Relaxed structures: Fm-3m Al(100) on C2/m NbAs2(20-1)

9 cells of Al(100) on 3 of NbAs2(20-1), with [02-1] along [132]; the film is strained by +2.4% and −3.9% in the plane and +1.1% along its normal. The learned potential PET-MAD placed the film on the substrate, for up to three pairs of terminations. DFT then relaxed up to 6 Å on each side of the interface, with the rest of the substrate held and the rest of the film rigid, and the same atoms of each slab alone.

The interface (Al54As36Nb18), relaxed in r2SCAN+rVV10:
108
Lattice="-5.1067 -6.8586 0 5.1067 -6.8586 0 0 0 38.4" pbc="T T F"
As -3.401 -7.531 7.137
As 0.003 -7.531 7.137
As 3.408 -7.531 7.137
As 0.004 -11.342 7.333
As -1.698 -4.484 7.333
As 1.706 -4.484 7.333
Nb -1.702 -9.426 7.932
Nb 1.702 -9.426 7.932
Nb 0 -2.567 7.932
Nb 0.001 -13.441 9.021
Nb -1.701 -6.582 9.021
Nb 1.703 -6.582 9.021
As -3.405 -4.616 9.594
As 0 -4.616 9.594
As 3.404 -4.616 9.594
As -3.402 -8.582 9.843
As 0.002 -8.582 9.843
As 3.407 -8.582 9.843
As -1.702 -6.867 11.725
As 1.702 -6.867 11.725
As 0 -0.009 11.725
As -1.702 -10.802 11.947
As 1.702 -10.802 11.947
As 0 -3.943 11.947
Nb -3.405 -8.842 12.546
Nb 0 -8.842 12.546
Nb 3.405 -8.842 12.546
Nb -3.405 -6.012 13.647
Nb 0 -6.012 13.647
Nb 3.405 -6.012 13.647
As 0 -10.911 14.246
As -1.702 -4.052 14.246
As 1.702 -4.052 14.246
As -1.702 -7.976 14.47
As 1.704 -7.975 14.473
As 0.001 -1.118 14.466
As 0.002 -6.303 16.348
As -3.41 -6.289 16.372
As 3.41 -6.291 16.369
As -0.003 -10.235 16.619
As -1.71 -3.363 16.593
As 1.693 -3.359 16.593
Nb -1.692 -8.271 17.184
Nb 1.709 -8.276 17.2
Nb 0 -1.397 17.186
Nb -0.006 -12.273 18.326
Nb -1.707 -5.417 18.263
Nb 1.702 -5.426 18.26
As -0.01 -3.502 18.936
As 1.711 -10.361 19.033
As -1.771 -10.338 19.021
As 0.003 -7.338 19.036
As -3.389 -7.378 19.082
As 3.399 -7.344 19.083
Al -1.912 -5.034 21.141
Al -0.735 -11.174 21.176
Al -2.512 -8.86 21.184
Al 1.981 -5.737 21.18
Al -4.284 -6.474 21.258
Al 1.475 -9.604 21.401
Al 3.712 -8.072 21.424
Al -0.26 -7.361 21.437
Al 0.32 -3.453 21.371
Al 1.181 -11.53 23.243
Al 1.731 -7.65 23.238
Al -2.256 -6.926 23.197
Al 3.989 -6.113 23.231
Al 0.029 -5.395 23.214
Al 2.313 -3.874 23.203
Al -1.658 -3.163 23.242
Al -0.539 -9.285 23.256
Al 0.616 -1.548 23.251
Al -0.809 -11.12 25.232
Al 1.445 -9.585 25.196
Al -2.517 -8.83 25.201
Al 3.736 -8.073 25.186
Al -0.262 -7.31 25.177
Al -4.218 -6.546 25.222
Al 2.027 -5.773 25.207
Al -1.955 -5.029 25.212
Al 0.337 -3.492 25.191
Al 1.167 -11.5 27.247
Al -0.536 -9.214 27.247
Al 1.734 -7.689 27.247
Al -2.238 -6.927 27.247
Al 4.004 -6.165 27.247
Al 0.032 -5.403 27.247
Al 2.301 -3.879 27.247
Al -1.671 -3.117 27.247
Al 0.599 -1.593 27.247
Al -0.823 -11.119 29.274
Al 1.447 -9.595 29.274
Al -2.525 -8.832 29.274
Al 3.717 -8.07 29.274
Al -0.255 -7.308 29.274
Al -4.227 -6.546 29.274
Al 2.014 -5.784 29.274
Al -1.958 -5.022 29.274
Al 0.312 -3.498 29.274
Al 1.166 -11.501 31.32
Al -0.536 -9.215 31.32
Al 1.733 -7.691 31.32
Al -2.239 -6.929 31.32
Al 4.003 -6.167 31.32
Al 0.031 -5.405 31.32
Al 2.301 -3.881 31.32
Al -1.671 -3.119 31.32
Al 0.599 -1.594 31.32

The strained slab of Fm-3m Al(100) alone (Al54), relaxed in r2SCAN+rVV10:
54
Lattice="-5.1067 -6.8586 0 5.1067 -6.8586 0 0 0 24" pbc="T T F"
Al -0.812 -11.114 6.968
Al 1.458 -9.59 6.968
Al -2.514 -8.828 6.968
Al 3.728 -8.066 6.968
Al -0.244 -7.304 6.968
Al -4.216 -6.541 6.968
Al 2.025 -5.779 6.968
Al -1.947 -5.017 6.968
Al 0.323 -3.493 6.968
Al 1.174 -11.495 9.008
Al -0.528 -9.209 9.008
Al 1.742 -7.685 9.008
Al -2.23 -6.923 9.008
Al 4.011 -6.16 9.008
Al 0.04 -5.398 9.008
Al 2.309 -3.874 9.008
Al -1.663 -3.112 9.008
Al 0.607 -1.588 9.008
Al -0.811 -11.114 10.98
Al 1.458 -9.59 10.98
Al -2.514 -8.828 10.98
Al 3.728 -8.066 10.98
Al -0.244 -7.303 10.98
Al -4.216 -6.541 10.98
Al 2.026 -5.779 10.98
Al -1.946 -5.017 10.98
Al 0.324 -3.493 10.98
Al 1.175 -11.495 13.014
Al -0.527 -9.209 13.014
Al 1.742 -7.684 13.014
Al -2.229 -6.922 13.014
Al 4.012 -6.16 13.014
Al 0.04 -5.398 13.014
Al 2.31 -3.874 13.014
Al -1.662 -3.112 13.014
Al 0.608 -1.588 13.014
Al -0.814 -11.114 15.042
Al 1.455 -9.589 15.042
Al -2.517 -8.827 15.042
Al 3.725 -8.065 15.042
Al -0.247 -7.303 15.042
Al -4.219 -6.541 15.042
Al 2.023 -5.779 15.042
Al -1.949 -5.017 15.042
Al 0.321 -3.493 15.042
Al 1.175 -11.496 17.087
Al -0.528 -9.21 17.087
Al 1.742 -7.686 17.087
Al -2.23 -6.924 17.087
Al 4.012 -6.162 17.087
Al 0.04 -5.4 17.087
Al 2.309 -3.876 17.087
Al -1.663 -3.114 17.087
Al 0.607 -1.589 17.087
